Relaxed crystal structures

SrMgGe (P4/nmm), relaxed in r2SCAN+rVV10:
{"group": "P4/nmm", "origin": 2, "cell": {"a": 4.539, "c": 7.534}, "sites": [["Mg", "2a", 0.75, 0.25, 0], ["Ge", "2c", 0.25, 0.25, 0.2199], ["Sr", "2c", 0.25, 0.25, 0.6588]]}

CaMgGe (Pnma), relaxed in r2SCAN+rVV10:
{"group": "Pnma", "cell": {"a": 7.474, "b": 4.427, "c": 8.305}, "sites": [["Ca", "4c", 0.0196, 0.25, 0.6805], ["Mg", "4c", 0.1428, 0.25, 0.0634], ["Ge", "4c", 0.2689, 0.25, 0.3854]]}

NaGeAs (P63mc), relaxed in r2SCAN+rVV10:
{"group": "P6_3mc", "cell": {"a": 3.769, "c": 11.259}, "sites": [["Na", "2b", "1/3", "2/3", 0], ["As", "2b", "1/3", "2/3", 0.6908], ["Ge", "2a", 0, 0, 0.3004]]}

NaGeAs (R3m), relaxed in r2SCAN+rVV10:
{"group": "R3m", "cell": {"a": 3.764, "c": 16.983}, "sites": [["Na", "3a", 0, 0, 0], ["As", "3a", 0, 0, 0.7943], ["Ge", "3a", 0, 0, 0.2005]]}
